Relaxed crystal structures

Lu2Ni9Al (Cmmm), relaxed in r2SCAN:
{"group": "Cmmm", "cell": {"a": 4.825, "b": 8.284, "c": 7.9}, "sites": [["Lu", "4k", 0, 0, 0.2341], ["Ni", "2b", 0.5, 0, 0], ["Ni", "4e", 0.25, 0.25, 0], ["Ni", "4f", 0.25, 0.25, 0.5], ["Ni", "8n", 0, 0.3319, 0.2491], ["Al", "2c", 0.5, 0, 0.5]]}

Ta2WNi9 (I4/mmm), relaxed in r2SCAN:
{"group": "I4/mmm", "cell": {"a": 3.582, "c": 22.187}, "sites": [["W", "2a", 0, 0, 0], ["Ta", "4e", 0, 0, 0.3337], ["Ni", "2b", 0, 0, 0.5], ["Ni", "4e", 0, 0, 0.1659], ["Ni", "4d", 0, 0.5, 0.25], ["Ni", "8g", 0, 0.5, 0.0815]]}

Hf2ZrNi9 (P63/mmc), relaxed in r2SCAN:
{"group": "P6_3/mmc", "cell": {"a": 5.245, "c": 12.756}, "sites": [["Zr", "2c", "1/3", "2/3", 0.25], ["Hf", "4f", "1/3", "2/3", 0.5831], ["Ni", "6h", 0.8439, 0.6878, 0.25], ["Ni", "12k", 0.8442, 0.6884, 0.583]]}

WNi3 (Pmmn), no spin, relaxed in r2SCAN:
{"group": "Pmmn", "origin": 2, "cell": {"a": 4.987, "b": 4.205, "c": 4.414}, "sites": [["W", "2a", 0.25, 0.25, 0.6542], ["Ni", "2b", 0.25, 0.75, 0.3356], ["Ni", "4f", -0.0021, 0.25, 0.1592]]}

HfTi2Ni9 (P63/mmc), relaxed in r2SCAN:
{"group": "P6_3/mmc", "cell": {"a": 5.109, "c": 12.518}, "sites": [["Hf", "2b", 0, 0, 0.25], ["Ti", "4f", "1/3", "2/3", 0.0891], ["Ni", "6h", 0.5071, 0.0142, 0.25], ["Ni", "12k", 0.8311, 0.6622, 0.0793]]}

ScHf2Ni9 (R-3m), relaxed in PBEsol:
{"group": "R-3m", "cell": {"a": 5.208, "c": 18.951}, "sites": [["Sc", "3a", 0, 0, 0], ["Hf", "6c", 0, 0, 0.2188], ["Ni", "9e", 0.5, 0, 0], ["Ni", "18h", 0.4886, 0.5114, 0.2232]]}

HfNi3 (Pm-3m), no spin, relaxed in r2SCAN:
{"group": "Pm-3m", "cell": {"a": 3.695}, "sites": [["Hf", "1a", 0, 0, 0], ["Ni", "3c", 0, 0.5, 0.5]]}

Hf2ZrNi9 (P-3m1), relaxed in PBEsol:
{"group": "P-3m1", "cell": {"a": 5.214, "c": 6.382}, "sites": [["Zr", "1a", 0, 0, 0], ["Hf", "2d", "1/3", "2/3", 0.3327], ["Ni", "3e", 0.5, 0, 0], ["Ni", "6i", 0.8331, 0.1669, 0.334]]}

Hf2Ni9Sn (P-3m1), relaxed in PBEsol:
{"group": "P-3m1", "cell": {"a": 5.199, "c": 6.373}, "sites": [["Sn", "1a", 0, 0, 0], ["Hf", "2d", "1/3", "2/3", 0.3393], ["Ni", "3e", 0.5, 0, 0], ["Ni", "6i", 0.8325, 0.1675, 0.3332]]}

Hf2Ni9Sn (P4/mmm), relaxed in PBEsol:
{"group": "P4/mmm", "cell": {"a": 3.68, "c": 11.014}, "sites": [["Sn", "1a", 0, 0, 0], ["Hf", "2g", 0, 0, 0.3331], ["Ni", "1c", 0.5, 0.5, 0], ["Ni", "2e", 0, 0.5, 0.5], ["Ni", "2h", 0.5, 0.5, 0.3326], ["Ni", "4i", 0, 0.5, 0.1673]]}

Hf2Ni9Ge (P4/mmm), relaxed in PBEsol:
{"group": "P4/mmm", "cell": {"a": 3.645, "c": 10.79}, "sites": [["Ge", "1a", 0, 0, 0], ["Hf", "2g", 0, 0, 0.3284], ["Ni", "1c", 0.5, 0.5, 0], ["Ni", "2e", 0, 0.5, 0.5], ["Ni", "2h", 0.5, 0.5, 0.3271], ["Ni", "4i", 0, 0.5, 0.1558]]}

Hf2Ni9Ge (P4/mmm), relaxed in r2SCAN:
{"group": "P4/mmm", "cell": {"a": 3.66, "c": 10.809}, "sites": [["Ge", "1a", 0, 0, 0], ["Hf", "2g", 0, 0, 0.3281], ["Ni", "1c", 0.5, 0.5, 0], ["Ni", "2e", 0, 0.5, 0.5], ["Ni", "2h", 0.5, 0.5, 0.3266], ["Ni", "4i", 0, 0.5, 0.1551]]}

Hf2Ni9Ge (R3m), relaxed in r2SCAN:
{"group": "R3m", "cell": {"a": 4.754, "c": 22.633}, "sites": [["Hf", "3a", 0, 0, 0], ["Hf", "3a", 0, 0, 0.4955], ["Ni", "3a", 0, 0, 0.1236], ["Ni", "3a", 0, 0, 0.6196], ["Ge", "3a", 0, 0, 0.3071], ["Ni", "3a", 0, 0, 0.8076], ["Ni", "9b", 0.5022, 0.4978, 0.0579], ["Ni", "9b", 0.4995, 0.5005, 0.5586]]}

Hf2Ni9Ge (P4/mmm), relaxed in r2SCAN:
{"group": "P4/mmm", "cell": {"a": 3.655, "c": 21.676}, "sites": [["Ge", "2g", 0, 0, 0.078], ["Hf", "2g", 0, 0, 0.2415], ["Hf", "2g", 0, 0, 0.4136], ["Ni", "2h", 0.5, 0.5, 0.0778], ["Ni", "2h", 0.5, 0.5, 0.2425], ["Ni", "2h", 0.5, 0.5, 0.4143], ["Ni", "2f", 0, 0.5, 0], ["Ni", "4i", 0, 0.5, 0.1562], ["Ni", "4i", 0, 0.5, 0.3283], ["Ni", "2e", 0, 0.5, 0.5]]}
